Relaxed structures: Sc3Mn on amorphous ZrO2

The learned potential PET-MAD made the oxide and the electrode by melting and quenching. DFT then relaxed the atoms toward forces of 0.1 eV/Å.

A periodic stack of oxide and electrode (Mn14O84Sc42Zr42), relaxed in r2SCAN:
182
Lattice="10.5 0 0 0 10.5 0 0 0 25.5266" pbc="T T T"
Zr 7.896 1.508 0.161
Zr 0.284 0.2 0.279
Zr 3.929 10.438 0.255
Zr 3.494 3.33 0.525
O 6.246 0.281 0.784
O 9.776 2.168 0.861
O 7.501 3.59 0.929
O 10.199 4.811 1.082
O 5.933 6.452 1.133
Zr 9.517 6.808 1.08
O 1.729 2.488 1.153
O 4.655 8.68 1.173
O 7.896 8.338 1.374
O 2.265 10.185 1.517
O 4.115 1.519 1.799
O 2.34 7.177 1.77
O 4.063 4.638 1.958
Zr 4.239 6.903 2.334
O 0.094 0.024 2.406
O 7.889 1.43 2.402
Zr 8.986 3.56 2.386
Zr 8.584 9.861 2.503
O 10.145 7.969 2.682
Zr 5.928 1.016 2.768
O 8.713 5.792 2.822
Zr 1.638 8.681 2.833
Zr 1.728 1.452 2.885
O 0.151 2.674 3.55
O 3.577 8.345 3.756
O 6.69 9.98 3.809
O 5.817 2.709 3.86
Zr 4.121 4.056 3.927
O 5.208 5.975 4.08
O 2.836 2.503 4.187
O 2.627 5.368 4.168
Zr 9.321 6.96 4.339
O 8.389 3.491 4.364
O 1.913 10.244 4.361
O 9.169 9.474 4.589
O 0.779 7.813 4.945
O 10.165 5.404 5.316
O 7.657 7.448 5.383
Zr 10.278 3.287 5.481
Zr 6.832 3.069 5.676
Zr 1.691 6.044 5.71
Zr 3.484 9.201 5.687
Zr 0.358 9.892 5.733
Zr 7.437 9.604 5.811
Zr 5.776 6.677 5.861
O 4.079 0.592 6.03
O 4.609 3.692 5.977
O 0.753 1.445 6.246
O 6.914 1.042 6.278
O 3.402 7.173 6.288
O 5.566 8.725 6.285
Zr 2.927 2.305 6.456
O 1.549 4.035 6.454
O 6.81 4.988 6.561
O 8.727 2.973 6.777
O 1.756 9.3 7.08
O 9.284 10.057 7.154
Sc 5.159 0.677 7.812
Sc 5.018 4.367 7.929
Sc 8.22 1.381 8.081
Sc 8.266 4.478 8.147
Sc 2.571 7.535 8.304
Sc 0.857 0.859 8.372
Sc 1.769 4.387 8.62
Sc 5.722 8.073 8.922
Mn 3.394 2.287 9.004
Sc 9.089 9.027 8.955
Mn 6.301 2.828 9.551
Mn 10.127 3.062 9.899
Sc 2.982 9.963 10.11
Mn 4.001 5.86 10.15
Mn 1.705 2.216 10.374
Mn 9.796 0.785 10.517
Mn 8.126 2.746 10.51
Mn 4.277 3.782 10.458
Sc 6.758 0.242 10.562
Sc 6.759 5.259 10.637
Sc 10.222 5.904 10.601
Mn 2.468 7.064 10.881
Sc 7.973 7.966 11.612
Sc 0.438 8.931 11.582
Sc 3.978 1.582 11.666
Sc 4.779 8.306 11.839
Mn 1.005 1.017 11.948
Sc 2.113 4.326 11.883
Sc 9.896 3.181 12.433
Sc 6.555 2.833 12.653
Sc 4.67 5.428 12.812
Sc 8.709 0.425 13.055
Mn 9.898 6.898 13.115
Sc 2.019 6.901 13.454
Sc 2.587 9.969 13.615
Sc 8.118 5.231 13.735
Sc 5.61 0.03 14.249
Sc 7.475 8.077 14.465
Sc 3.655 2.669 14.606
Mn 8.696 2.614 14.681
Sc 0.586 1.667 14.915
Sc 10.35 8.736 14.926
Sc 0.295 4.922 15.067
Mn 3.227 5.185 15.111
Mn 6.693 2.176 15.17
Sc 4.577 7.49 15.276
Sc 5.848 4.61 15.537
Sc 8.135 0.269 16.133
Sc 2.113 6.923 16.665
Sc 8.313 3.408 16.992
Sc 8.455 6.721 17.165
Sc 2.948 10.088 17.246
Sc 2.59 4.049 17.418
Sc 5.296 2.033 17.604
Sc 6.028 9.013 17.737
Sc 5.249 5.792 18.312
O 2.517 6.102 18.493
O 6.811 7.257 18.46
O 4.311 3.813 18.673
O 8.48 2.611 18.895
O 9.335 6.603 18.971
O 1.413 3.715 19.152
O 2.406 9.895 19.166
O 10.164 0.733 19.363
Zr 7.976 0.415 19.547
Zr 0.631 5.871 19.514
O 5.987 1.665 19.566
Zr 3.268 7.801 19.664
Zr 10.335 2.72 19.966
O 9.051 9.116 20.002
Zr 6.872 3.508 20.07
Zr 4.138 0.303 20.167
O 4.592 6.234 20.204
Zr 7.909 7.492 20.228
O 1.194 7.805 20.165
Zr 0.531 9.731 20.445
Zr 3.274 3.877 20.527
O 2.902 1.927 20.579
O 9.983 4.627 20.687
O 7.267 5.426 20.788
O 1.998 5.363 21.142
O 4.187 8.96 21.263
O 8.346 2.892 21.41
O 5.234 3.813 21.427
O 7.634 0.322 21.613
O 0.38 1.893 21.727
O 6.498 7.828 21.701
O 2.089 10.174 21.831
O 4.684 0.925 22.218
Zr 5.653 6.081 22.19
O 9.043 6.891 22.165
O 10.055 9.79 22.345
Zr 6.102 9.758 22.438
Zr 8.87 4.767 22.453
Zr 9.104 1.316 22.729
O 3.006 3.471 22.654
Zr 2.337 1.47 22.828
O 3.743 6.673 22.864
Zr 2.95 8.675 23.048
Zr 5.329 2.686 23.242
O 6.904 4.59 23.238
Zr 2.049 5.548 23.164
O 1.316 7.508 23.305
O 0.129 4.954 23.514
Zr 9.477 8.311 23.561
O 6.843 1.561 23.811
O 9.079 3.064 23.946
O 7.532 8.951 23.889
O 4.838 9.304 24.135
O 5.906 6.739 24.156
O 0.941 1.717 24.27
O 9.175 0.379 24.508
O 2.357 10.049 24.453
O 3.844 1.743 24.573
O 5.074 3.943 24.876
O 2.215 4.493 24.995
O 8.413 6.366 25.007
Zr 0.298 3.528 25.112
Zr 6.692 5.14 25.303
Zr 6.315 8.236 25.483
O 10.301 8.514 25.492

A periodic stack of oxide and electrode (Mn14O84Sc42Zr42), relaxed in r2SCAN:
182
Lattice="10.5 0 0 0 10.5 0 0 0 24.7481" pbc="T T T"
Zr 8.04 2.313 0.081
O 4.109 3.086 0.064
Zr 2.032 5.567 0.12
Zr 6.246 6.268 0.145
Zr 8.159 9.147 0.072
O 4.444 10.273 0.172
O 0.675 1.007 0.465
O 4.248 6.595 0.664
O 6.125 1.605 0.77
Zr 2.259 2.3 0.798
O 8.488 0.496 0.912
O 6.633 4.361 0.906
O 8.015 6.655 1.22
O 2.104 7.457 1.197
O 6.498 8.897 1.307
O 0.216 5.829 1.671
Zr 5.232 3.26 1.821
O 2.433 4.226 1.858
Zr 8.967 4.844 1.851
O 9.297 8.897 1.86
O 8.773 2.759 1.984
Zr 5.556 0.052 2.217
Zr 10.063 0.512 2.201
O 3.804 1.521 2.169
O 3.877 9.184 2.488
Zr 0.461 7.706 2.573
O 1.268 1.881 2.735
O 1.104 9.715 2.652
O 5.804 6.686 2.778
Zr 3.761 7.224 2.789
Zr 7.54 7.835 2.981
O 6.374 2.048 3.185
O 7.692 4.826 3.511
Zr 2.596 0.388 3.618
O 6.828 9.64 3.623
Zr 1.575 3.741 3.716
O 10.133 3.956 3.695
O 4.789 4.096 3.65
O 1.938 7.243 3.859
O 9.429 7.379 3.949
O 9.266 1.009 3.991
Zr 8.293 2.854 4.188
O 4.631 0.291 4.436
Zr 5.939 5.582 4.726
O 4.214 6.763 4.74
O 2.859 2.322 4.831
Zr 5.156 2.345 4.917
O 7.078 7.324 5.038
O 1.206 0.124 5.191
O 1.98 4.837 5.357
O 6.941 1.234 5.644
O 6.717 3.742 5.592
Zr 6.43 9.873 5.637
Zr 9.951 0.619 5.997
Zr 2.538 6.771 6.035
Zr 9.003 7.457 6.037
O 9.443 2.662 6.141
O 8.559 9.544 6.128
Zr 2.897 0.441 6.506
O 0.456 7.175 6.607
Sc 2.915 3.675 6.736
O 2.697 8.793 6.745
O 4.439 2.137 6.877
O 4.924 10.138 7.06
Mn 5.447 3.884 7.222
O 8.585 5.783 7.151
Sc 8.041 3.808 7.328
Sc 0.32 2.656 7.929
Mn 4.444 5.639 7.982
Sc 4.354 8.479 8.142
Sc 1.088 8.657 8.149
Sc 10.461 5.851 8.331
Sc 8.367 9.686 8.336
Sc 7.019 6.527 8.457
Sc 5.187 1.162 8.589
Mn 2.625 6.071 8.947
Mn 10.277 0.456 9.212
Mn 6.028 4.082 9.3
Sc 2.228 0.716 9.695
Sc 7.951 1.96 9.841
Sc 3.38 3.72 9.848
Mn 2.567 7.891 10.186
Sc 9.412 7.983 10.621
Mn 4.021 9.366 10.575
Sc 4.753 6.307 10.735
Sc 0.241 2.932 10.88
Sc 6.599 9.564 10.885
Mn 9.326 0.185 11.115
Mn 5.763 3.271 11.115
Sc 8.036 4.865 11.181
Sc 1.382 6.084 11.526
Sc 1.122 9.529 11.798
Sc 4.434 1.008 11.949
Sc 7.547 2.079 12.822
Sc 2.753 3.329 12.927
Mn 9.314 6.646 12.887
Sc 3.807 8.502 12.857
Mn 5.426 4.609 12.962
Sc 6.714 7.096 12.988
Sc 8.837 9.297 13.397
Sc 10.496 1.392 13.474
Mn 7.396 4.662 13.803
Sc 10.392 4.444 14.053
Sc 3.452 6.02 14.242
Sc 0.796 7.55 14.386
Sc 2.532 0.527 14.812
Mn 8.637 6.267 14.806
Sc 5.372 2.873 14.94
Sc 5.459 9.594 15.216
Sc 8.286 0.906 15.727
Mn 3.043 8.74 15.812
Sc 5.879 6.206 15.871
Sc 7.911 3.953 16.246
Sc 2.76 3.776 16.274
Sc 8.119 8.273 16.706
Sc 0.605 9.601 16.672
Sc 0.219 2.439 16.877
Sc 10.445 6.086 17.11
O 8.675 2.317 17.312
Sc 3.605 0.252 17.597
Sc 3.131 6.706 17.576
O 8.094 10.267 17.566
O 5.249 6.366 17.852
Zr 6.607 1.441 17.996
O 3.187 4.559 18.135
O 4.729 2.325 18.511
Zr 5.337 4.383 18.527
O 1.365 6.447 18.718
Zr 5.475 8.282 18.745
O 0.383 10.118 18.686
O 0.271 2.694 18.945
O 9.678 4.996 18.932
O 7.562 7.991 18.852
O 5.321 10.346 18.92
Zr 1.462 4.391 19.253
Zr 8.547 3.114 19.396
Zr 8.932 9.634 19.378
O 3.568 7.647 19.489
O 2.805 0.098 19.615
Zr 1.574 8.469 19.562
O 7.099 4.84 19.85
Zr 8.56 6.422 19.794
Zr 1.042 1.151 20.113
O 9.191 1.126 20.201
Zr 4.391 1.366 20.32
O 2.63 2.632 20.296
O 9.966 8.024 20.291
O 6.622 2.104 20.377
O 4.585 4.94 20.611
O 5.73 7.598 20.812
O 7.612 9.741 21.031
O 1.06 4.503 21.346
O 0.796 9.907 21.337
O 1.953 7.41 21.383
Zr 3.893 6.662 21.472
O 8.531 3.541 21.578
Zr 6.252 4.035 21.703
O 9.234 6.222 21.816
O 4.942 0.163 21.946
Zr 7.88 1.144 21.87
O 0.851 1.989 21.975
O 4.503 2.733 22.033
Zr 0.197 7.811 22.345
Zr 6.114 8.935 22.283
Zr 2.52 3.357 22.373
Zr 9.961 4.543 22.716
O 4.356 7.99 23.029
O 6.731 2.494 23.136
O 3.075 5.33 23.051
O 6.066 5.389 23.075
Zr 0.692 0.396 23.256
O 9.247 1.478 23.323
O 9.716 9.21 23.474
O 7.009 10.44 23.499
O 2.698 1.436 23.594
Zr 4.944 1.383 23.726
O 0.524 6.268 23.669
O 7.086 7.777 23.661
O 1.776 9.102 23.692
O 1.322 3.709 24.161
O 9.036 4.163 24.514
Zr 3.364 8.64 24.686

A periodic stack of oxide and electrode (Mn14O84Sc42Zr42), relaxed in r2SCAN:
182
Lattice="10.5 0 0 0 10.5 0 0 0 25.0215" pbc="T T T"
O 4.466 2.464 0.022
O 4.938 8.938 0.121
Zr 6.894 5.651 0.227
O 2.374 0.381 0.303
Zr 3.526 7.256 0.326
Zr 8.628 9.129 0.344
Zr 9.709 4.034 0.554
O 8.379 2.326 0.663
O 0.972 2.675 0.757
O 1.863 8.243 0.839
O 5.056 6.167 1.131
O 7.172 7.734 1.133
O 10.328 10.483 1.125
Zr 6.351 2.084 1.155
O 0.688 4.979 1.526
O 9.655 7.84 1.481
O 6.217 4.051 1.657
O 7.669 10.253 1.727
O 5.042 0.63 1.752
O 8.375 5.243 1.797
O 3.176 3.833 1.901
Zr 0.82 6.869 2.083
Zr 5.842 9.209 2.148
Zr 1.801 10.049 2.163
O 2.928 6.52 2.438
Zr 9.212 1.154 2.508
O 9.667 3.16 2.758
Zr 4.55 5.015 2.751
Zr 1.478 3.163 2.941
Zr 8.162 7.039 2.942
O 3.717 9.21 2.941
O 7.295 1.926 3.13
O 0.766 1.143 3.314
Zr 7.726 3.941 3.443
O 6.065 7.629 3.457
O 10.075 6.487 3.64
O 1.236 8.477 3.567
O 5.627 3.777 4.053
O 5.999 10.185 4.124
Zr 3.965 0.511 4.207
Zr 3.145 7.574 4.215
O 3.083 2.475 4.266
O 9.078 0.489 4.411
O 1.232 4.446 4.412
O 7.657 5.655 4.437
O 8.44 8.278 4.625
O 4.051 5.738 4.682
Zr 10.341 7.62 5.295
Zr 6.503 8.525 5.318
Zr 7.418 1.259 5.412
Zr 0.408 0.69 5.463
O 8.223 3.235 5.519
O 2.478 10.421 5.468
Zr 4.331 3.451 5.607
O 4.353 8.331 5.714
O 5.255 1.588 5.8
O 1.863 7.172 5.803
O 0.036 9.373 6.348
O 0.915 2.51 6.449
Zr 1.154 4.703 6.386
Zr 7.725 5.083 6.574
O 9.893 6.068 6.552
O 7.088 10.02 6.631
O 5.698 4.55 6.711
O 6.585 6.996 6.683
Sc 4.515 6.4 6.839
O 3.069 4.685 7.037
Sc 2.521 8.934 6.982
Sc 9.51 2.628 7.497
Sc 5.337 0.442 7.728
Sc 8.989 10.126 7.814
Sc 1.999 1.613 8.259
Sc 5.499 3.931 8.634
Sc 6.93 7.31 8.686
Sc 9.838 6.034 8.78
Sc 2.749 5.414 9.226
Mn 3.778 7.995 9.167
Mn 7.807 4.791 9.309
Sc 7.645 1.984 9.642
Mn 3.291 9.983 9.624
Mn 10.326 0.92 9.828
Mn 4.985 6.46 9.902
Sc 1.096 8.787 9.852
Sc 0.524 3.485 10.122
Sc 4.407 1.579 10.473
Sc 5.718 9.224 10.698
Sc 8.821 9.783 11.033
Mn 8.662 4.18 11.134
Mn 9.53 2.149 11.533
Sc 8.023 6.831 11.512
Sc 5.999 4.614 11.567
Sc 1.56 0.839 11.87
Sc 3.293 7.12 11.853
Sc 3.019 3.754 12.176
Sc 0.251 5.616 12.217
Sc 7.169 1.757 12.61
Sc 0.739 8.43 13.036
Mn 6.977 9.707 12.998
Sc 4.076 10.122 13.193
Sc 5.754 7.679 13.751
Sc 0.194 3.086 13.886
Sc 8.006 4.601 13.868
Sc 9.491 0.457 14.02
Sc 8.669 8.118 14.328
Sc 4.943 2.329 14.376
Sc 4.524 5.266 14.465
Mn 1.788 6.21 14.51
Mn 2.431 3.979 14.582
Mn 2.958 8.009 14.622
Mn 2.496 1.493 14.651
Mn 1.747 10 14.704
Mn 10.151 6.005 14.881
Sc 6.553 10.171 15.319
Sc 0.54 8.044 16.468
Sc 0.679 4.416 16.648
Sc 7.843 6.592 16.556
Sc 3.477 10.035 16.612
Sc 0.712 1.074 16.653
Sc 8.355 2.485 16.71
Sc 3.389 2.905 16.877
Sc 3.088 6.45 16.912
O 9.427 0.921 17.72
O 2.404 4.644 17.834
Sc 8.523 9.588 18.088
O 1.779 7.546 18.224
O 7.447 5.822 18.358
O 4.486 6.348 18.469
O 7.933 3.024 18.731
O 4.101 9.625 18.704
O 4.015 2.741 18.88
O 6.998 8.416 18.989
Zr 9.048 4.84 19.052
O 7.37 0.713 19.498
Zr 3.591 4.632 19.507
Zr 2.848 0.911 19.582
Zr 6.087 2.454 19.643
Zr 3.416 7.876 19.637
Zr 9.407 1.651 19.683
Zr 6.136 6.651 19.762
Zr 0.358 8.08 19.805
O 9.578 9.752 20.023
Zr 5.921 9.867 19.984
O 5.668 4.404 20.059
O 9.948 6.301 20.171
O 1.064 1.748 20.277
O 4.794 1.012 20.412
O 2.061 9.632 20.358
O 9.613 3.607 20.643
O 2.26 4.23 20.945
O 4.214 6.03 21.019
O 5.08 8.329 21.105
O 1.986 7.357 21.175
O 7.459 5.895 21.421
O 9.035 1.29 21.704
O 6.684 2.756 21.696
Zr 0.722 3.189 21.806
O 6.939 9.841 21.835
O 10.07 8.017 22.039
Zr 8.975 9.749 22.12
Zr 5.867 4.635 22.288
Zr 9.311 6.202 22.316
Zr 2.34 9.182 22.321
Zr 2.641 5.794 22.454
O 0.604 5.188 22.59
O 4.075 10.109 22.869
O 4.014 4.278 23.038
Zr 5.789 8.472 23.022
O 0.79 10.213 22.958
Zr 7.848 2.071 23.309
O 3.404 7.633 23.31
O 1.906 2.367 23.355
O 9.844 2.871 23.642
O 5.909 6.463 23.586
O 7.92 8.373 23.579
O 8.993 0.257 23.987
O 6.869 3.896 23.989
O 8.925 5.589 24.297
O 6.393 0.983 24.352
Zr 0.476 1.103 24.426
O 2.557 5.585 24.609
Zr 4.299 0.458 24.686
Zr 2.842 3.549 24.811
